Relaxed structures from a DFT study of CH2 on S's site in free-standing monolayer 2H-MoS2

They can include metastable forms and reference structures, such as a clean host or a free molecule. Learned potentials proposed many of the starting structures, and made any amorphous part.

A slab (CH2Mo36S71, charge -1, net moment 1 μB), relaxed in r2SCAN+rVV10:
110
Lattice="19.0338 0 0 -9.5169 16.4837 0 0 0 19" pbc="T T F"
S -0.003 1.833 7.573
S 3.184 1.825 7.609
S 6.352 1.828 7.63
S 9.525 1.829 7.64
S 12.698 1.831 7.644
S 15.876 1.837 7.646
S -1.584 4.563 7.646
S 1.587 4.582 7.62
S 4.762 4.579 7.633
S 7.935 4.578 7.64
S 11.107 4.576 7.644
S 14.281 4.575 7.643
S -3.167 7.318 7.644
S 0.007 7.325 7.638
S 3.178 7.323 7.642
S 6.347 7.325 7.644
S 9.521 7.324 7.644
S 12.693 7.324 7.644
S -4.752 10.068 7.64
S -1.579 10.07 7.641
S 1.593 10.069 7.643
S 4.765 10.069 7.646
S 7.933 10.072 7.644
S 11.105 10.07 7.64
S -6.338 12.816 7.63
S -3.164 12.814 7.635
S 0.009 12.815 7.64
S 3.179 12.817 7.643
S 6.35 12.817 7.642
S 9.519 12.817 7.633
S -7.919 15.561 7.609
S -4.745 15.56 7.623
S -1.576 15.564 7.635
S 1.593 15.564 7.641
S 4.763 15.563 7.638
S 7.928 15.565 7.62
Mo 0.006 0.023 9.145
Mo 1.569 2.731 9.146
Mo -1.538 2.719 9.196
Mo 4.759 2.742 9.176
Mo 7.933 2.743 9.19
Mo 11.109 2.743 9.196
Mo 14.282 2.749 9.198
Mo 0.01 5.488 9.185
Mo 3.169 5.482 9.188
Mo 6.346 5.491 9.193
Mo 9.52 5.493 9.196
Mo 12.695 5.491 9.198
Mo 15.863 5.488 9.198
Mo -4.752 8.239 9.196
Mo -1.58 8.238 9.194
Mo 1.593 8.237 9.195
Mo 4.761 8.237 9.199
Mo 7.935 8.24 9.198
Mo 11.106 8.24 9.196
Mo -6.34 10.989 9.19
Mo -3.166 10.986 9.192
Mo 0.006 10.986 9.195
Mo 3.179 10.985 9.198
Mo 6.35 10.989 9.198
Mo 9.521 10.99 9.193
Mo -7.926 13.739 9.176
Mo -4.752 13.734 9.183
Mo -1.579 13.732 9.191
Mo 1.592 13.733 9.195
Mo 4.766 13.733 9.194
Mo 7.939 13.746 9.187
Mo -6.337 16.479 9.166
Mo -3.168 16.479 9.183
Mo 0.006 16.48 9.192
Mo 3.179 16.48 9.194
Mo 6.355 16.478 9.185
C 0.141 1.749 10.423
S 3.154 1.829 10.715
S 6.339 1.826 10.737
S 9.519 1.827 10.746
S 12.695 1.828 10.748
S 15.869 1.817 10.738
S 1.573 4.531 10.733
S -1.57 4.579 10.738
S 4.756 4.566 10.738
S 7.931 4.574 10.746
S 11.105 4.575 10.75
S -3.167 7.323 10.748
S 0.008 7.316 10.744
S 3.173 7.312 10.748
S 12.694 7.326 10.75
S -4.754 10.073 10.746
S -1.581 10.071 10.747
S 1.591 10.068 10.749
S 11.107 10.076 10.746
S -6.343 12.828 10.736
S -3.17 12.82 10.742
S 0.005 12.818 10.747
S 3.179 12.819 10.749
S 6.357 12.827 10.747
S 9.527 12.829 10.738
S -7.938 15.585 10.715
S -4.759 15.568 10.732
S -1.585 15.566 10.742
S 1.591 15.565 10.747
S 4.771 15.565 10.744
S 7.965 15.602 10.733
S 14.281 4.575 10.755
S 6.346 7.319 10.75
S 9.522 7.323 10.751
S 4.765 10.07 10.752
S 7.937 10.075 10.75
H -0.783 2.28 10.864
H 0.518 1.534 11.427

A slab (CH2Mo36S71, charge -1, net moment 1 μB), relaxed in r2SCAN+rVV10:
110
Lattice="19.0338 0 0 -9.5169 16.4837 0 0 0 19" pbc="T T F"
S -0.003 1.833 7.573
S 3.184 1.825 7.61
S 6.352 1.828 7.631
S 9.525 1.829 7.641
S 12.699 1.831 7.645
S 15.876 1.837 7.647
S -1.584 4.563 7.647
S 1.587 4.582 7.621
S 4.763 4.579 7.635
S 7.935 4.578 7.641
S 11.107 4.576 7.645
S 14.282 4.575 7.644
S -3.167 7.318 7.645
S 0.007 7.325 7.639
S 3.178 7.323 7.643
S 6.347 7.325 7.645
S 9.521 7.324 7.645
S 12.693 7.324 7.645
S -4.752 10.068 7.641
S -1.579 10.07 7.642
S 1.593 10.069 7.643
S 4.766 10.069 7.647
S 7.934 10.072 7.645
S 11.106 10.07 7.641
S -6.338 12.816 7.631
S -3.164 12.814 7.636
S 0.009 12.815 7.641
S 3.179 12.816 7.643
S 6.35 12.817 7.643
S 9.519 12.817 7.634
S -7.919 15.561 7.61
S -4.745 15.56 7.624
S -1.576 15.564 7.636
S 1.593 15.564 7.642
S 4.763 15.563 7.639
S 7.928 15.565 7.621
Mo 0.006 0.023 9.146
Mo 1.569 2.731 9.146
Mo -1.538 2.719 9.197
Mo 4.759 2.742 9.177
Mo 7.933 2.743 9.191
Mo 11.109 2.743 9.197
Mo 14.282 2.749 9.199
Mo -3.17 5.488 9.199
Mo 0.011 5.488 9.186
Mo 3.169 5.482 9.189
Mo 6.347 5.491 9.194
Mo 9.52 5.492 9.197
Mo 12.695 5.491 9.199
Mo -4.752 8.239 9.197
Mo -1.58 8.238 9.195
Mo 1.593 8.237 9.195
Mo 4.762 8.237 9.199
Mo 7.935 8.239 9.199
Mo 11.107 8.24 9.197
Mo -6.34 10.989 9.191
Mo -3.166 10.986 9.193
Mo 0.007 10.986 9.196
Mo 3.179 10.985 9.199
Mo 6.35 10.989 9.199
Mo 9.521 10.989 9.194
Mo -7.926 13.739 9.177
Mo -4.752 13.734 9.184
Mo -1.579 13.732 9.191
Mo 1.593 13.733 9.196
Mo 4.766 13.733 9.195
Mo 7.94 13.745 9.188
Mo -6.337 16.479 9.168
Mo -3.167 16.479 9.184
Mo 0.006 16.48 9.193
Mo 3.179 16.48 9.195
Mo 6.356 16.478 9.186
C 0.141 1.749 10.423
S 3.154 1.829 10.716
S 6.339 1.826 10.738
S 9.519 1.827 10.747
S 12.695 1.828 10.749
S 15.87 1.817 10.738
S 1.574 4.531 10.734
S -1.569 4.579 10.738
S 4.756 4.566 10.739
S 7.931 4.574 10.748
S -3.166 7.323 10.749
S 0.009 7.316 10.745
S 3.173 7.312 10.749
S -4.753 10.073 10.747
S -1.581 10.071 10.748
S 11.108 10.075 10.747
S -6.343 12.828 10.738
S -3.17 12.82 10.743
S 0.006 12.817 10.748
S 6.358 12.827 10.749
S 9.527 12.829 10.739
S -7.938 15.585 10.716
S -4.759 15.568 10.733
S -1.584 15.566 10.743
S 1.591 15.564 10.748
S 4.771 15.565 10.745
S 7.966 15.603 10.734
S 11.105 4.575 10.751
S 14.282 4.575 10.756
S 6.347 7.319 10.751
S 9.522 7.323 10.752
S 12.694 7.326 10.751
S 1.591 10.068 10.75
S 4.765 10.07 10.753
S 7.938 10.075 10.751
S 3.18 12.819 10.75
H -0.781 2.282 10.865
H 0.518 1.534 11.427

A slab (CH2Mo36S71, charge -2), relaxed in r2SCAN+rVV10:
110
Lattice="19.0338 0 0 -9.5169 16.4837 0 0 0 19" pbc="T T F"
S 0.002 1.83 7.574
S 3.187 1.822 7.615
S 6.355 1.826 7.638
S 9.526 1.826 7.65
S 1.589 4.581 7.626
S 4.764 4.577 7.642
S 0.008 7.323 7.648
S -4.75 10.067 7.65
S -6.335 12.814 7.638
S -3.162 12.813 7.645
S 0.011 12.814 7.649
S 9.521 12.815 7.642
S -7.916 15.558 7.615
S -4.742 15.558 7.631
S -1.575 15.562 7.645
S 4.765 15.561 7.648
S 7.93 15.563 7.626
S 12.699 1.828 7.653
S 15.877 1.838 7.656
S -1.584 4.561 7.656
S 7.937 4.577 7.65
S 11.108 4.574 7.655
S 14.281 4.575 7.652
S -3.166 7.318 7.653
S 3.18 7.322 7.65
S 6.349 7.323 7.654
S 9.522 7.322 7.654
S 12.695 7.323 7.655
S -1.577 10.069 7.651
S 1.594 10.068 7.652
S 4.767 10.068 7.655
S 7.935 10.07 7.654
S 11.107 10.068 7.65
S 3.181 12.815 7.653
S 6.352 12.815 7.651
S 1.594 15.562 7.651
Mo 0.008 0.023 9.148
Mo 1.57 2.727 9.148
Mo -1.526 2.711 9.202
Mo 4.761 2.738 9.182
Mo 7.933 2.741 9.198
Mo 11.111 2.74 9.204
Mo 14.277 2.751 9.206
Mo 0.014 5.484 9.191
Mo 3.168 5.481 9.193
Mo 6.348 5.489 9.2
Mo 9.521 5.491 9.204
Mo 12.697 5.49 9.206
Mo 15.859 5.491 9.206
Mo -4.749 8.237 9.203
Mo -1.58 8.237 9.202
Mo 1.596 8.234 9.202
Mo 4.762 8.236 9.206
Mo 7.937 8.237 9.206
Mo 11.107 8.239 9.204
Mo -6.339 10.989 9.198
Mo -3.164 10.985 9.2
Mo 0.007 10.985 9.203
Mo 3.182 10.983 9.205
Mo 6.351 10.988 9.206
Mo 9.523 10.988 9.2
Mo -7.922 13.738 9.182
Mo -4.752 13.733 9.19
Mo -1.577 13.73 9.198
Mo 1.593 13.731 9.203
Mo 4.77 13.73 9.202
Mo 7.94 13.746 9.193
Mo -6.334 16.477 9.171
Mo -3.167 16.478 9.19
Mo 0.008 16.477 9.2
Mo 3.179 16.48 9.202
Mo 6.36 16.475 9.191
C 0.145 1.747 10.422
S 3.154 1.827 10.717
S 6.34 1.824 10.742
S 15.871 1.817 10.74
S 1.575 4.526 10.736
S -1.569 4.577 10.74
S 4.756 4.563 10.742
S 0.01 7.313 10.748
S -6.341 12.828 10.742
S -3.169 12.819 10.747
S 9.529 12.829 10.742
S -7.936 15.585 10.717
S -4.758 15.567 10.736
S -1.584 15.565 10.747
S 4.774 15.564 10.749
S 7.97 15.603 10.736
S 9.52 1.825 10.751
S 12.695 1.826 10.755
S 7.932 4.572 10.752
S 11.106 4.573 10.755
S 14.282 4.574 10.761
S -3.165 7.323 10.755
S 3.175 7.309 10.753
S 6.348 7.317 10.756
S 9.523 7.322 10.757
S 12.695 7.326 10.755
S -4.752 10.073 10.751
S -1.579 10.07 10.753
S 1.592 10.066 10.755
S 4.767 10.068 10.758
S 7.939 10.074 10.756
S 11.109 10.075 10.752
S 0.007 12.816 10.753
S 3.181 12.818 10.755
S 6.36 12.826 10.753
S 1.592 15.563 10.753
H -0.78 2.283 10.862
H 0.519 1.53 11.426

A slab (CH2Mo36S71, charge -2, net moment 2 μB), relaxed in r2SCAN+rVV10:
110
Lattice="19.0338 0 0 -9.5169 16.4837 0 0 0 19" pbc="T T F"
S -0.001 1.831 7.574
S 3.185 1.823 7.615
S 6.353 1.828 7.638
S 9.523 1.828 7.649
S 1.588 4.582 7.625
S 4.762 4.578 7.642
S 7.935 4.577 7.649
S 0.006 7.325 7.646
S -4.753 10.068 7.649
S -1.579 10.068 7.65
S 11.106 10.07 7.649
S -6.338 12.814 7.638
S -3.163 12.814 7.644
S 0.008 12.815 7.649
S 6.351 12.817 7.65
S 9.518 12.817 7.642
S -7.918 15.56 7.615
S -4.745 15.559 7.631
S -1.577 15.562 7.644
S 1.593 15.563 7.65
S 4.761 15.562 7.646
S 7.928 15.563 7.625
S 12.697 1.829 7.652
S 15.877 1.837 7.653
S -1.584 4.561 7.653
S 11.107 4.576 7.654
S 14.28 4.575 7.651
S -3.167 7.319 7.652
S 3.178 7.321 7.65
S 6.348 7.324 7.653
S 9.52 7.324 7.654
S 12.693 7.322 7.654
S 1.594 10.069 7.652
S 4.765 10.069 7.655
S 7.933 10.07 7.653
S 3.179 12.815 7.652
Mo 0.006 0.024 9.148
Mo 1.567 2.729 9.148
Mo -1.531 2.714 9.199
Mo 4.759 2.74 9.181
Mo 7.931 2.742 9.197
Mo 11.108 2.742 9.202
Mo 14.28 2.748 9.204
Mo 0.013 5.486 9.189
Mo 3.167 5.481 9.193
Mo 6.346 5.489 9.199
Mo 9.519 5.492 9.204
Mo 12.695 5.49 9.205
Mo 15.862 5.489 9.204
Mo -4.752 8.239 9.202
Mo -1.581 8.237 9.201
Mo 1.593 8.234 9.201
Mo 4.761 8.235 9.206
Mo 7.935 8.239 9.205
Mo 11.106 8.24 9.204
Mo -6.341 10.989 9.197
Mo -3.166 10.986 9.199
Mo 0.005 10.985 9.202
Mo 3.18 10.984 9.205
Mo 6.35 10.989 9.205
Mo 9.521 10.989 9.199
Mo -7.925 13.739 9.181
Mo -4.754 13.734 9.189
Mo -1.58 13.732 9.197
Mo 1.591 13.732 9.202
Mo 4.768 13.732 9.201
Mo 7.939 13.746 9.193
Mo -6.338 16.479 9.171
Mo -3.169 16.48 9.189
Mo 0.005 16.478 9.199
Mo 3.178 16.48 9.2
Mo 6.358 16.475 9.189
C 0.141 1.749 10.423
S 3.152 1.827 10.717
S 6.338 1.826 10.741
S 15.872 1.817 10.738
S 1.574 4.528 10.735
S -1.569 4.575 10.739
S 4.754 4.565 10.742
S 0.007 7.315 10.748
S -6.344 12.827 10.741
S -3.17 12.82 10.747
S 9.526 12.83 10.741
S -7.938 15.586 10.717
S -4.761 15.568 10.735
S -1.586 15.565 10.747
S 4.771 15.566 10.747
S 7.968 15.602 10.735
S 9.517 1.827 10.75
S 12.695 1.826 10.752
S 7.93 4.572 10.751
S 11.106 4.574 10.754
S 14.281 4.574 10.758
S -3.166 7.323 10.752
S 3.172 7.308 10.752
S 6.347 7.319 10.755
S 9.521 7.323 10.756
S 12.694 7.325 10.754
S -4.755 10.074 10.75
S -1.581 10.069 10.752
S 1.591 10.067 10.753
S 4.764 10.069 10.757
S 7.938 10.074 10.755
S 11.108 10.076 10.751
S 0.004 12.817 10.752
S 3.18 12.818 10.753
S 6.359 12.828 10.752
S 1.592 15.564 10.752
H -0.783 2.28 10.865
H 0.519 1.532 11.426

A slab (CH2Mo36S71, charge -2), relaxed in r2SCAN+rVV10:
110
Lattice="19.0338 0 0 -9.5169 16.4837 0 0 0 19" pbc="T T F"
S 0.005 1.828 7.573
S 3.191 1.821 7.615
S 6.358 1.825 7.639
S 1.593 4.579 7.626
S 4.768 4.576 7.642
S 0.012 7.322 7.647
S -4.747 10.066 7.65
S -6.332 12.812 7.639
S -3.159 12.811 7.645
S 0.014 12.813 7.649
S 9.524 12.814 7.643
S -7.913 15.557 7.615
S -4.738 15.556 7.631
S -1.571 15.561 7.645
S 4.768 15.56 7.647
S 7.933 15.562 7.626
S 9.529 1.825 7.65
S 12.701 1.827 7.652
S 15.88 1.836 7.655
S -1.581 4.56 7.655
S 7.94 4.576 7.65
S 11.11 4.573 7.655
S 14.284 4.573 7.651
S -3.163 7.318 7.652
S 3.183 7.32 7.65
S 6.352 7.322 7.654
S 9.525 7.321 7.654
S 12.697 7.322 7.654
S -1.574 10.068 7.65
S 1.598 10.067 7.652
S 4.77 10.066 7.655
S 7.938 10.069 7.654
S 11.11 10.067 7.65
S 3.184 12.814 7.653
S 6.355 12.814 7.651
S 1.597 15.56 7.651
Mo 0.012 0.022 9.148
Mo 1.573 2.726 9.148
Mo -1.522 2.711 9.201
Mo 4.764 2.737 9.182
Mo 7.936 2.74 9.198
Mo 11.114 2.739 9.203
Mo 14.28 2.749 9.204
Mo 0.018 5.483 9.19
Mo 3.171 5.48 9.193
Mo 6.352 5.488 9.2
Mo 9.524 5.49 9.205
Mo 12.7 5.488 9.206
Mo 15.862 5.489 9.204
Mo -4.746 8.236 9.203
Mo -1.577 8.235 9.201
Mo 1.599 8.233 9.201
Mo 4.765 8.235 9.206
Mo 7.94 8.236 9.206
Mo 11.11 8.238 9.205
Mo -6.336 10.987 9.198
Mo -3.161 10.983 9.2
Mo 0.01 10.984 9.202
Mo 3.185 10.982 9.205
Mo 6.354 10.987 9.206
Mo 9.526 10.986 9.2
Mo -7.919 13.737 9.182
Mo -4.749 13.732 9.19
Mo -1.574 13.729 9.198
Mo 1.596 13.73 9.203
Mo 4.773 13.729 9.202
Mo 7.943 13.744 9.193
Mo -6.331 16.476 9.171
Mo -3.164 16.477 9.19
Mo 0.011 16.476 9.2
Mo 3.183 16.479 9.202
Mo 6.363 16.474 9.19
C 0.148 1.746 10.422
S 3.157 1.826 10.717
S 6.343 1.823 10.742
S 15.875 1.816 10.738
S 1.578 4.525 10.735
S -1.566 4.575 10.738
S 4.759 4.562 10.742
S 0.013 7.312 10.748
S -6.338 12.826 10.742
S -3.166 12.818 10.747
S 9.532 12.828 10.742
S -7.933 15.584 10.717
S -4.755 15.566 10.736
S -1.581 15.564 10.748
S 4.777 15.563 10.748
S 7.973 15.602 10.736
S 9.524 1.824 10.751
S 12.699 1.825 10.754
S 7.935 4.571 10.752
S 11.109 4.572 10.755
S 14.286 4.573 10.76
S -3.162 7.321 10.754
S 3.177 7.307 10.752
S 6.351 7.316 10.756
S 9.526 7.321 10.757
S 12.699 7.324 10.755
S -4.749 10.071 10.751
S -1.576 10.068 10.752
S 1.595 10.064 10.754
S 4.77 10.067 10.758
S 7.942 10.073 10.756
S 11.112 10.073 10.752
S 0.01 12.815 10.753
S 3.185 12.817 10.755
S 6.363 12.825 10.753
S 1.596 15.562 10.753
H -0.779 2.279 10.862
H 0.523 1.53 11.427

A slab (CH2Mo36S71, charge -1, net moment 1 μB), relaxed in HSE06:
110
Lattice="18.902 0 0 -9.451 16.3696 0 0 0 19" pbc="T T F"
S 0.048 1.79 7.551
S 3.181 1.802 7.608
S 6.313 1.812 7.631
S 9.452 1.814 7.64
S 12.594 1.818 7.636
S 1.567 4.545 7.627
S 4.723 4.546 7.635
S 7.872 4.547 7.642
S 11.015 4.547 7.645
S 14.156 4.559 7.643
S -3.154 7.281 7.636
S -0.004 7.261 7.643
S 3.147 7.269 7.646
S 6.296 7.277 7.646
S 9.446 7.279 7.646
S 12.595 7.285 7.645
S -4.721 10.004 7.64
S -1.569 9.997 7.645
S 1.579 9.997 7.646
S 4.726 10.003 7.648
S 7.872 10.007 7.646
S 11.024 10.007 7.642
S -6.289 12.725 7.631
S -3.137 12.724 7.636
S 0.01 12.726 7.642
S 3.158 12.732 7.646
S 6.305 12.738 7.646
S 9.451 12.735 7.636
S -7.846 15.442 7.609
S -4.702 15.446 7.623
S -1.562 15.452 7.636
S 1.584 15.458 7.645
S 4.736 15.471 7.644
S 7.873 15.469 7.628
S 15.775 1.863 7.671
S -1.6 4.507 7.669
Mo 0.035 0.015 9.143
Mo 1.581 2.69 9.141
Mo 12.606 0.004 9.191
Mo 15.763 0.012 9.185
Mo -1.431 2.647 9.197
Mo 4.734 2.719 9.171
Mo 7.876 2.723 9.185
Mo 11.021 2.721 9.19
Mo 14.128 2.758 9.193
Mo -0.004 5.441 9.185
Mo 3.142 5.44 9.183
Mo 6.295 5.454 9.187
Mo 9.442 5.458 9.191
Mo 12.585 5.466 9.192
Mo 15.703 5.481 9.192
Mo -4.722 8.192 9.19
Mo -1.576 8.178 9.191
Mo 1.573 8.176 9.191
Mo 4.721 8.182 9.194
Mo 7.872 8.187 9.193
Mo 11.021 8.192 9.191
Mo -6.296 10.915 9.185
Mo -3.145 10.911 9.188
Mo 0.005 10.909 9.191
Mo 3.153 10.911 9.194
Mo 6.301 10.918 9.194
Mo 9.45 10.92 9.188
Mo -7.864 13.638 9.172
Mo -4.713 13.636 9.179
Mo -1.566 13.636 9.186
Mo 1.581 13.638 9.191
Mo 4.732 13.648 9.192
Mo 7.885 13.657 9.184
Mo -6.278 16.357 9.162
Mo -3.14 16.362 9.178
Mo 0.004 16.366 9.188
C 0.199 1.706 10.447
S 3.151 1.807 10.706
S 6.3 1.811 10.727
S 9.447 1.814 10.736
S 12.59 1.817 10.748
S 15.759 1.841 10.718
S -1.589 4.532 10.719
S 1.558 4.492 10.718
S 4.718 4.533 10.727
S 7.868 4.542 10.734
S 11.013 4.546 10.737
S 14.154 4.561 10.742
S -3.154 7.285 10.746
S -0.003 7.256 10.735
S 3.143 7.257 10.736
S 6.296 7.271 10.738
S 9.447 7.278 10.738
S 12.595 7.287 10.737
S -4.723 10.009 10.736
S -1.571 9.999 10.736
S 1.577 9.996 10.739
S 4.726 10.003 10.741
S 7.877 10.01 10.738
S 11.026 10.012 10.734
S -6.294 12.736 10.727
S -3.144 12.73 10.732
S 0.006 12.728 10.737
S 3.157 12.735 10.739
S 6.312 12.747 10.736
S 9.46 12.746 10.728
S -7.864 15.466 10.706
S -4.717 15.455 10.722
S -1.57 15.455 10.732
S 1.581 15.459 10.736
S 4.741 15.473 10.735
S 7.914 15.502 10.719
H -0.73 2.244 10.873
H 0.576 1.486 11.449

A slab (CH2Mo36S71), relaxed in HSE06:
110
Lattice="18.902 0 0 -9.451 16.3696 0 0 0 19" pbc="T T F"
S -0.008 1.823 7.577
S 3.159 1.812 7.61
S 6.307 1.817 7.629
S 9.458 1.817 7.638
S 12.611 1.819 7.643
S 15.767 1.825 7.644
S -1.573 4.53 7.644
S 4.728 4.548 7.631
S 7.88 4.546 7.638
S 11.031 4.546 7.642
S 14.183 4.543 7.642
S 1.574 4.552 7.62
S -3.145 7.267 7.643
S 0.005 7.275 7.635
S 3.155 7.272 7.638
S 6.304 7.275 7.64
S 9.454 7.274 7.641
S 12.605 7.271 7.642
S -4.721 9.998 7.638
S -1.57 9.999 7.639
S 1.582 10.001 7.639
S 4.731 10 7.642
S 7.878 10.001 7.64
S 11.029 10 7.638
S -6.296 12.727 7.629
S -3.143 12.726 7.634
S 0.007 12.728 7.638
S 3.156 12.728 7.639
S 6.306 12.73 7.638
S 9.451 12.729 7.631
S -7.866 15.456 7.61
S -4.715 15.454 7.623
S -1.567 15.457 7.634
S 1.582 15.457 7.639
S 4.728 15.456 7.635
S 7.871 15.458 7.62
Mo 0.003 0.025 9.141
Mo 1.555 2.713 9.141
Mo -1.535 2.705 9.191
Mo 4.724 2.726 9.169
Mo 7.878 2.725 9.183
Mo 11.031 2.726 9.188
Mo 14.187 2.728 9.191
Mo -3.145 5.448 9.191
Mo 3.148 5.446 9.179
Mo 0.007 5.452 9.178
Mo 6.302 5.453 9.184
Mo 9.454 5.454 9.188
Mo 12.607 5.453 9.191
Mo -4.721 8.181 9.188
Mo -1.569 8.18 9.186
Mo 1.58 8.18 9.185
Mo 4.728 8.18 9.189
Mo 7.879 8.183 9.189
Mo 11.03 8.183 9.188
Mo -6.297 10.912 9.182
Mo -3.146 10.91 9.184
Mo 0.006 10.909 9.186
Mo 3.156 10.91 9.188
Mo 6.306 10.913 9.189
Mo 9.454 10.914 9.184
Mo -7.875 13.644 9.169
Mo -4.721 13.64 9.176
Mo -1.57 13.638 9.183
Mo 1.581 13.638 9.186
Mo 4.732 13.639 9.186
Mo 7.884 13.649 9.179
Mo -6.296 16.367 9.161
Mo -3.147 16.367 9.176
Mo 0.005 16.367 9.184
Mo 3.157 16.366 9.187
Mo 6.308 16.366 9.178
C 0.135 1.741 10.413
S 3.13 1.817 10.703
S 6.295 1.816 10.723
S 9.452 1.816 10.732
S 12.607 1.815 10.735
S 15.758 1.802 10.728
S 1.564 4.505 10.719
S 4.722 4.537 10.725
S 7.876 4.542 10.732
S 11.029 4.544 10.737
S 14.182 4.544 10.741
S -1.558 4.55 10.728
S -3.145 7.273 10.735
S 0.007 7.269 10.731
S 3.151 7.262 10.732
S 6.303 7.27 10.735
S 9.454 7.274 10.736
S 12.605 7.274 10.736
S -4.723 10.004 10.732
S -1.571 10.001 10.733
S 1.58 9.999 10.734
S 4.73 10.001 10.736
S 7.881 10.004 10.735
S 11.03 10.006 10.732
S -6.301 12.739 10.723
S -3.149 12.732 10.728
S 0.004 12.729 10.732
S 3.157 12.73 10.734
S 6.312 12.738 10.732
S 9.458 12.74 10.725
S -7.885 15.478 10.703
S -4.728 15.462 10.719
S -1.574 15.459 10.728
S 1.58 15.458 10.733
S 4.735 15.457 10.732
S 7.906 15.49 10.719
H -0.791 2.274 10.853
H 0.498 1.532 11.423

A slab (CH2Mo36S71), relaxed in rev-vdW-DF2:
110
Lattice="19.0201 0 0 -9.5101 16.4719 0 0 0 19" pbc="T T F"
S -0.011 1.837 7.559
S 3.175 1.827 7.592
S 6.343 1.831 7.611
S 9.513 1.831 7.62
S 12.686 1.832 7.625
S 15.863 1.84 7.627
S -1.587 4.559 7.627
S 1.58 4.583 7.602
S 4.753 4.58 7.614
S 7.924 4.578 7.62
S 11.096 4.577 7.624
S 14.267 4.574 7.625
S -3.169 7.315 7.625
S 0.001 7.323 7.618
S 3.17 7.32 7.622
S 6.338 7.323 7.624
S 9.508 7.322 7.624
S 12.679 7.32 7.624
S -4.755 10.063 7.62
S -1.583 10.064 7.622
S 1.587 10.065 7.623
S 4.756 10.066 7.626
S 7.922 10.067 7.624
S 11.093 10.066 7.621
S -6.339 12.809 7.611
S -3.167 12.808 7.617
S 0.003 12.81 7.621
S 3.172 12.81 7.623
S 6.341 12.812 7.622
S 9.505 12.811 7.614
S -7.919 15.554 7.592
S -4.749 15.553 7.605
S -1.581 15.555 7.616
S 1.588 15.556 7.621
S 4.754 15.555 7.618
S 7.916 15.557 7.602
Mo -0.001 0.026 9.143
Mo 1.561 2.733 9.144
Mo 3.17 0 9.163
Mo 6.34 -0.001 9.179
Mo 9.511 0 9.187
Mo 12.683 -0.001 9.189
Mo 15.854 -0.001 9.18
Mo -1.547 2.723 9.196
Mo 4.749 2.745 9.171
Mo 7.923 2.745 9.185
Mo 11.096 2.746 9.19
Mo 14.271 2.748 9.194
Mo 0.003 5.488 9.181
Mo 3.162 5.482 9.183
Mo 6.336 5.49 9.187
Mo 9.508 5.491 9.191
Mo 12.681 5.49 9.193
Mo 15.851 5.484 9.194
Mo -4.755 8.235 9.19
Mo -1.583 8.234 9.189
Mo 1.586 8.234 9.189
Mo 4.753 8.234 9.193
Mo 7.923 8.237 9.192
Mo 11.094 8.237 9.191
Mo -6.341 10.983 9.185
Mo -3.169 10.98 9.187
Mo 0.001 10.98 9.19
Mo 3.171 10.981 9.192
Mo 6.341 10.984 9.193
Mo 9.509 10.985 9.187
Mo -7.927 13.732 9.172
Mo -4.755 13.727 9.179
Mo -1.584 13.726 9.186
Mo 1.587 13.726 9.189
Mo 4.757 13.727 9.189
Mo 7.928 13.738 9.183
C 0.131 1.755 10.432
S 3.147 1.832 10.725
S 6.33 1.83 10.746
S 1.568 4.534 10.742
S 4.747 4.567 10.748
S -6.345 12.821 10.746
S 9.513 12.822 10.748
S -7.938 15.577 10.725
S -4.762 15.561 10.741
S 7.953 15.592 10.742
S 9.507 1.83 10.755
S 12.681 1.829 10.757
S 15.851 1.817 10.751
S -1.573 4.582 10.752
S 7.92 4.573 10.755
S 11.093 4.575 10.759
S 14.266 4.575 10.764
S -3.169 7.321 10.758
S 0.003 7.316 10.755
S 3.166 7.309 10.757
S 6.338 7.318 10.759
S 9.509 7.321 10.759
S 12.679 7.323 10.759
S -4.756 10.069 10.755
S -1.585 10.065 10.756
S 1.585 10.064 10.758
S 4.755 10.066 10.76
S 7.926 10.07 10.759
S 11.095 10.071 10.755
S -3.173 12.814 10.751
S 0 12.812 10.756
S 3.172 12.812 10.758
S 6.348 12.821 10.757
S -1.588 15.558 10.751
S 1.586 15.557 10.756
S 4.761 15.557 10.755
H -0.796 2.287 10.886
H 0.518 1.533 11.441
